Relaxed point defects in AsTe (P21/c)

Each is one defect in a periodic cell, named by the atoms that it adds and removes. Nearby atoms may have rearranged, and its site needn't be the most stable one. Unless it was free, the lattice is the bulk crystal's, which may come from another functional.

One interstitial Te atom (As32Te33, charge -2), relaxed in r2SCAN+rVV10:
65
Lattice="-4.1474 0 9.5125 -9.9062 0 -9.5715 0 -14.4718 0" pbc="T T T"
Te -10.154 -10.955 -7.027
Te -8.11 -7.696 -6.772
As -6.775 -12.524 -6.326
Te -10.268 -0.094 -6.02
As -10.505 -7.403 -5.723
Te -8.293 -4.001 -5.677
As -11.57 -12.381 -5.298
As -10.667 -4.923 -5.104
As -6.28 -9.685 -4.395
As -5.304 -2.039 -4.24
As -6.388 -7.159 -3.802
Te -8.643 -10.552 -3.715
Te -6.488 -14.343 -3.404
As -10.209 -1.93 -2.901
Te -8.797 -6.796 -2.845
Te -6.388 -3.7 -2.511
Te -12.185 -10.772 -2.398
Te -5.183 -10.855 -2.301
Te -2.987 -14.008 -2.038
Te -10.503 -14.019 -1.884
As -1.751 -9.239 -1.567
As -8.736 -9.223 -1.432
Te -12.288 -7.123 -1.426
Te -5.202 -7.104 -1.44
Te -2.791 -3.412 -1.311
As -13.019 -14.385 -1.205
As -5.459 -0.108 -0.935
Te -10.875 -3.255 -0.734
As -13.502 -9.318 -0.622
As -6.414 -9.305 -0.561
As -13.329 -2.392 -0.621
Te -7.912 -1.74 -0.491
As -5.145 -2.599 -0.403
As -8.428 -11.728 0.116
As -1.253 -12.135 0.426
As -7.736 -5.162 0.585
As -0.513 -5.225 0.629
Te -3.621 -11.152 0.919
Te -10.826 -11.106 0.942
As -8.907 -14.361 1.034
As -1.464 -0.14 1.131
Te -8.773 -7.42 1.395
Te -1.725 -7.413 1.434
As -5.342 -5.289 1.401
As -12.264 -5.35 1.596
Te -3.903 -0.377 2.077
Te -11.277 -0.475 2.161
Te -7.293 -10.887 2.318
Te -1.813 -3.712 2.346
Te -8.925 -3.768 2.481
Te -5.187 -7.612 2.692
As -3.935 -12.452 3.168
Te -7.439 -0.212 3.228
As -7.574 -7.426 3.746
Te -5.417 -3.953 3.67
As -8.559 -12.456 4.065
As -7.704 -4.975 4.463
As -3.372 -9.574 5.082
As -2.396 -2.05 5.217
Te -5.703 -10.577 5.695
As -3.529 -7.1 5.773
Te -3.885 -14.43 5.878
As -7.056 -1.782 6.145
Te -3.924 -3.624 6.697
Te -5.946 -6.886 6.805

One interstitial Te atom (As32Te33, charge +3, atomic moments summing to 0.6 μB), relaxed in r2SCAN+rVV10:
65
Lattice="-4.1474 0 9.5125 -9.9062 0 -9.5715 0 -14.4718 0" pbc="T T T"
Te -9.922 -11.076 -7.339
Te -8.076 -7.627 -6.823
Te -10.25 -0.31 -6.264
As -6.961 -12.465 -6.245
As -10.5 -7.477 -5.839
Te -8.387 -3.995 -5.695
As -11.176 -12.453 -5.505
As -10.713 -5.02 -5.112
As -6.236 -9.522 -4.356
As -5.495 -2.185 -4.146
Te -8.574 -10.548 -3.841
As -6.392 -7.086 -3.621
Te -6.626 -14.384 -3.374
As -10.236 -1.987 -3.225
Te -8.855 -6.877 -2.708
Te -12.179 -10.673 -2.615
Te -6.849 -3.535 -2.359
Te -5.146 -10.772 -2.31
Te -2.996 -14.12 -2.131
Te -10.363 -14.049 -2.065
As -8.853 -9.23 -1.585
As -1.66 -9.21 -1.554
Te -12.302 -7.001 -1.501
Te -5.32 -7.216 -1.23
As -12.808 -14.362 -1.127
Te -3.309 -3.353 -0.993
Te -10.5 -3.275 -0.987
As -5.326 -14.371 -0.92
As -13.372 -9.24 -0.727
As -6.574 -9.391 -0.507
As -12.903 -2.372 -0.46
As -5.626 -2.376 -0.341
As -8.514 -12.28 0.102
As -1.226 -12.193 0.21
As -7.551 -5.095 0.539
As -9.127 -0.205 0.47
As -0.575 -5.233 0.595
Te -3.5 -11.122 0.935
As -1.417 -0.19 0.857
Te -8.762 -7.285 1.306
Te -10.231 -10.824 1.412
Te -1.74 -7.46 1.353
As -12.306 -5.293 1.545
As -5.238 -5.154 1.56
Te -6.522 -12.675 1.792
Te -11.401 -0.211 1.835
Te -3.791 -0.403 1.926
Te -8.927 -3.634 2.276
Te -1.905 -3.838 2.384
Te -5.221 -7.517 2.66
Te -7.828 -0.342 3.137
As -3.619 -12.524 3.163
Te -7.417 -10.352 3.593
As -7.641 -7.29 3.709
Te -5.466 -3.815 3.802
As -7.836 -4.748 4.385
As -9.06 -12.889 4.695
As -3.249 -9.368 4.905
As -2.621 -2.114 5.278
Te -5.428 -10.71 5.629
As -3.578 -6.955 5.71
Te -3.829 -14.359 5.95
As -7.285 -2.041 6.262
Te -6.007 -6.949 6.717
Te -4 -3.545 6.997

As in place of one Te atom (As33Te31, charge +1), relaxed in r2SCAN+rVV10:
64
Lattice="-4.1474 0 9.5125 -9.9062 0 -9.5715 0 -14.4718 0" pbc="T T T"
Te -10.096 -11.004 -7.182
Te -7.905 -7.608 -6.831
As -6.704 -12.517 -6.403
Te -10.264 -0.177 -6.199
As -8.801 -3.865 -6.108
As -10.378 -7.57 -5.906
As -11.416 -12.424 -5.417
As -10.568 -5.217 -5.032
As -6.143 -9.466 -4.466
As -5.642 -2.013 -4.167
Te -8.489 -10.473 -3.904
As -6.366 -7.001 -3.725
Te -6.762 -14.236 -3.409
As -10.294 -1.952 -3.268
As -3.293 -1.956 -3.177
Te -8.782 -6.827 -2.692
Te -12.09 -10.643 -2.491
Te -5.059 -10.692 -2.413
Te -6.949 -3.444 -2.414
Te -10.202 -14.089 -2.103
Te -3.206 -14.08 -2.051
As -1.741 -9.284 -1.62
As -8.704 -9.208 -1.616
Te -12.401 -7.054 -1.391
Te -5.268 -7.006 -1.341
As -12.613 -14.289 -1.066
As -5.628 -14.265 -1.033
Te -10.48 -3.274 -1.006
Te -3.492 -3.264 -0.902
As -13.471 -9.337 -0.684
As -6.368 -9.277 -0.632
As -12.82 -2.293 -0.421
As -5.842 -2.278 -0.347
As -8.281 -12.212 0.279
As -1.292 -12.168 0.321
As -0.31 -5.394 0.372
As -7.752 -5.125 0.694
Te -10.622 -11.213 0.844
Te -3.647 -11.226 0.922
As -8.489 -0.212 0.985
As -1.463 -0.175 0.977
Te -1.672 -7.397 1.34
Te -8.7 -7.449 1.402
As -12.18 -5.3 1.513
As -5.364 -5.139 1.623
Te -10.915 -0.398 1.977
Te -3.871 -0.431 1.988
Te -7.215 -10.999 2.346
Te -1.353 -3.718 2.45
Te -9.087 -3.842 2.568
Te -5.173 -7.499 2.743
As -3.84 -12.568 3.167
Te -7.365 -0.194 3.364
As -7.574 -7.437 3.806
Te -5.604 -3.827 3.861
As -8.521 -12.428 4.106
As -7.846 -4.999 4.562
As -3.326 -9.475 5.024
As -2.726 -2.006 5.331
Te -5.635 -10.549 5.607
As -3.597 -7.021 5.738
Te -3.86 -14.253 6.136
Te -6.005 -6.912 6.794
Te -4.031 -3.459 7.075

As in place of one Te atom (As33Te31, charge -1), loosely relaxed in r2SCAN+rVV10:
64
Lattice="-4.1474 0 9.5125 -9.9062 0 -9.5715 0 -14.4718 0" pbc="T T T"
As -8.27 -5.176 -7.95
Te -10.063 -10.961 -7.118
Te -8.136 -7.523 -6.823
Te -10.206 -0.192 -6.167
As -10.55 -7.378 -5.786
Te -8.457 -3.905 -5.646
As -11.352 -12.44 -5.378
As -10.792 -4.919 -5.075
As -6.185 -9.489 -4.549
As -5.534 -1.993 -4.194
Te -8.514 -10.495 -3.925
As -6.379 -7.029 -3.803
Te -6.715 -14.263 -3.371
As -10.208 -1.769 -3.086
Te -8.786 -6.844 -2.768
Te -5.054 -10.717 -2.527
Te -12.093 -10.702 -2.382
Te -6.807 -3.498 -2.413
Te -3.184 -13.995 -1.982
As -10.41 -14.036 -1.949
As -8.688 -9.199 -1.632
As -1.712 -9.218 -1.603
Te -12.306 -7.021 -1.401
Te -5.238 -7.036 -1.42
As -5.577 -14.293 -1.003
As -12.631 -14.329 -0.941
Te -10.409 -3.222 -0.93
Te -3.323 -3.173 -0.895
As -13.446 -9.26 -0.656
As -6.326 -9.304 -0.711
As -12.805 -2.324 -0.33
As -5.7 -2.319 -0.342
As -8.527 -11.997 0.027
As -8.914 -0.012 0.017
As -1.205 -12.184 0.372
As -7.689 -5.226 0.638
As -0.711 -5.139 0.657
Te -3.551 -11.2 0.92
Te -10.749 -11.058 0.989
As -1.487 -0.176 1.04
Te -8.793 -7.479 1.376
Te -1.78 -7.408 1.399
As -5.352 -5.313 1.6
Te -10.836 -0.403 1.796
Te -7.142 -11.281 2.131
Te -3.905 -0.365 2.104
Te -8.983 -3.815 2.428
Te -2.018 -3.726 2.435
Te -5.265 -7.66 2.745
As -10.77 -12.622 3.093
As -3.792 -12.484 3.209
Te -7.319 -0.401 3.526
As -7.679 -7.486 3.764
Te -5.558 -4.017 3.887
As -8.391 -12.586 4.029
As -7.9 -5.029 4.483
As -3.262 -9.529 5.098
As -2.584 -1.978 5.416
Te -5.613 -10.531 5.641
As -3.502 -7.064 5.777
Te -3.758 -14.233 6.184
As -7.333 -1.769 6.176
Te -5.929 -6.874 6.78
Te -3.947 -3.441 7.123

Te in place of one As atom (As31Te33, charge +1), loosely relaxed in r2SCAN+rVV10:
64
Lattice="-4.1474 0 9.5125 -9.9062 0 -9.5715 0 -14.4718 0" pbc="T T T"
Te -10.022 -11.003 -7.233
Te -8.137 -7.634 -6.832
As -6.708 -12.536 -6.422
Te -10.213 -0.211 -6.177
As -10.569 -7.443 -5.837
Te -8.431 -3.972 -5.696
As -11.311 -12.404 -5.447
As -10.781 -4.972 -5.148
As -6.168 -9.485 -4.475
As -5.815 -1.974 -4.041
Te -8.512 -10.472 -3.894
As -6.393 -7.023 -3.782
Te -6.734 -14.092 -3.178
As -10.182 -2.171 -3.183
As -3.41 -1.944 -3.226
Te -8.811 -6.826 -2.76
Te -12.075 -10.69 -2.491
Te -5.087 -10.672 -2.396
Te -9.645 -14.208 -2.318
Te -7.003 -3.399 -2.208
Te -3.239 -14.085 -2.041
As -8.717 -9.167 -1.611
As -1.67 -9.227 -1.606
Te -12.292 -7.043 -1.443
Te -5.264 -7.008 -1.4
Te -12.503 -14.264 -1.001
Te -3.44 -3.307 -0.986
Te -10.557 -3.34 -0.86
As -5.494 -14.308 -0.717
As -13.389 -9.291 -0.694
As -6.385 -9.237 -0.62
As -12.959 -2.418 -0.424
As -5.709 -2.324 -0.189
As -8.27 -12.188 0.268
As -1.243 -12.202 0.298
As -0.614 -5.21 0.587
As -7.748 -5.173 0.676
Te -10.616 -11.204 0.856
Te -3.565 -11.174 0.89
As -8.427 -0.192 0.948
As -1.451 -0.205 1.024
Te -1.779 -7.429 1.35
Te -8.813 -7.43 1.42
As -12.355 -5.293 1.55
As -5.384 -5.24 1.586
Te -10.874 -0.408 1.907
Te -3.869 -0.345 2.063
Te -7.162 -10.996 2.321
Te -1.945 -3.775 2.347
Te -9.023 -3.773 2.495
Te -5.251 -7.586 2.726
As -3.754 -12.447 3.175
Te -7.383 -0.186 3.362
As -7.649 -7.423 3.796
Te -5.558 -3.912 3.851
As -8.511 -12.404 4.076
As -7.863 -4.96 4.521
As -3.296 -9.511 5.021
As -2.568 -1.994 5.298
Te -5.621 -10.543 5.632
As -3.518 -7.045 5.744
Te -3.755 -14.227 6.008
Te -5.929 -6.877 6.787
Te -4.03 -3.444 6.946

Te in place of one As atom (As31Te33, charge -1), loosely relaxed in r2SCAN+rVV10:
64
Lattice="-4.1474 0 9.5125 -9.9062 0 -9.5715 0 -14.4718 0" pbc="T T T"
As -8.378 -5.188 -8.061
Te -10.023 -10.971 -7.087
Te -8.09 -7.565 -6.877
As -6.611 -12.564 -6.343
Te -10.199 -0.178 -6.138
As -10.489 -7.626 -5.855
Te -8.481 -3.862 -5.804
As -11.374 -12.42 -5.364
Te -10.806 -5.065 -4.931
As -6.226 -9.514 -4.516
As -5.641 -1.995 -4.169
Te -8.488 -10.6 -3.816
As -6.489 -7.056 -3.788
Te -6.735 -14.23 -3.36
As -10.301 -1.947 -3.206
Te -8.898 -6.99 -2.738
Te -4.999 -10.689 -2.488
Te -12.07 -10.704 -2.392
Te -6.865 -3.442 -2.343
Te -10.212 -14.065 -2.066
Te -3.177 -14.053 -2.023
As -1.683 -9.229 -1.571
As -8.619 -9.34 -1.509
Te -12.303 -7.036 -1.409
Te -5.276 -7.017 -1.442
As -12.633 -14.264 -1.061
As -5.567 -14.274 -0.989
Te -3.324 -3.216 -1.006
Te -10.498 -3.274 -0.938
As -6.271 -9.311 -0.651
As -13.417 -9.277 -0.635
As -12.842 -2.283 -0.384
As -5.676 -2.3 -0.308
As -8.291 -12.201 0.257
As -1.185 -12.138 0.376
As -7.745 -5.227 0.611
As -0.815 -5.141 0.6
Te -10.615 -11.204 0.914
Te -3.537 -11.155 0.915
As -8.444 -0.215 0.928
As -1.413 -0.157 1.046
Te -8.819 -7.476 1.386
Te -1.847 -7.408 1.407
As -5.392 -5.296 1.531
Te -10.845 -0.42 1.967
Te -2.226 -3.48 2.055
Te -3.832 -0.356 2.079
Te -7.133 -11.056 2.311
Te -9.046 -3.802 2.409
Te -5.296 -7.626 2.754
As -3.782 -12.45 3.19
Te -7.317 -0.276 3.314
As -7.7 -7.427 3.782
Te -5.536 -3.958 3.794
As -8.412 -12.489 4.1
As -7.869 -4.958 4.457
As -3.275 -9.531 5.097
As -2.704 -2.025 5.34
Te -5.612 -10.536 5.657
As -3.532 -7.062 5.786
Te -3.838 -14.252 6.121
As -7.44 -1.868 6.19
Te -5.952 -6.879 6.794
Te -4.04 -3.454 7.108

Te in place of one As atom (As31Te33, charge -3), relaxed in r2SCAN+rVV10:
64
Lattice="-4.1474 0 9.5125 -9.9062 0 -9.5715 0 -14.4718 0" pbc="T T T"
Te -10.135 -11.025 -7.205
Te -7.928 -7.726 -6.533
As -6.731 -12.339 -6.319
Te -10.376 -0.223 -6.189
Te -8.255 -3.888 -5.913
As -10.323 -7.354 -5.593
As -11.468 -12.451 -5.422
As -10.518 -4.826 -5.05
As -6.26 -9.569 -4.501
As -5.199 -2.021 -4.481
As -6.422 -7.116 -3.908
Te -8.573 -10.57 -3.8
Te -6.65 -14.459 -3.622
As -10.224 -1.815 -3.145
Te -8.748 -6.811 -2.713
Te -6.868 -3.527 -2.675
Te -5.073 -10.789 -2.396
Te -12.08 -10.707 -2.4
Te -9.874 -13.858 -2.122
Te -3.154 -14.091 -2.042
As -8.707 -9.192 -1.593
As -1.677 -9.165 -1.529
Te -12.263 -7.011 -1.467
Te -5.212 -7.07 -1.391
As -5.642 -14.371 -1.181
Te -10.098 -3.297 -0.98
Te -3.496 -3.323 -0.991
Te -12.99 -14.012 -0.634
As -6.357 -9.303 -0.647
As -13.381 -9.238 -0.644
As -5.887 -2.388 -0.546
As -12.493 -2.779 0.038
As -8.408 -11.952 0.238
As -1.38 -12.194 0.309
As -8.945 -14.421 0.354
As -7.402 -5.273 0.49
As -0.868 -5.157 0.698
As -1.575 -0.184 0.902
Te -3.736 -11.152 0.988
Te -10.614 -10.833 1.062
As -12.502 -5.074 1.212
Te -8.735 -7.399 1.289
Te -1.62 -7.489 1.594
As -5.164 -5.392 1.625
Te -11.196 -0.128 1.873
Te -4.087 -0.415 2.132
Te -8.798 -3.771 2.191
Te -7.126 -11.252 2.409
Te -1.984 -3.706 2.569
Te -5.227 -7.746 2.749
As -3.94 -12.54 3.244
Te -7.638 -0.392 3.321
As -7.674 -7.477 3.678
Te -5.472 -4.076 3.902
As -8.573 -12.601 4.197
As -7.876 -5 4.345
As -3.277 -9.535 5.107
Te -5.617 -10.539 5.745
As -3.49 -7.066 5.727
As -2.716 -1.943 5.669
Te -3.888 -14.12 6.182
As -7.189 -1.963 6.294
Te -5.902 -6.848 6.766
Te -3.914 -3.472 7.438
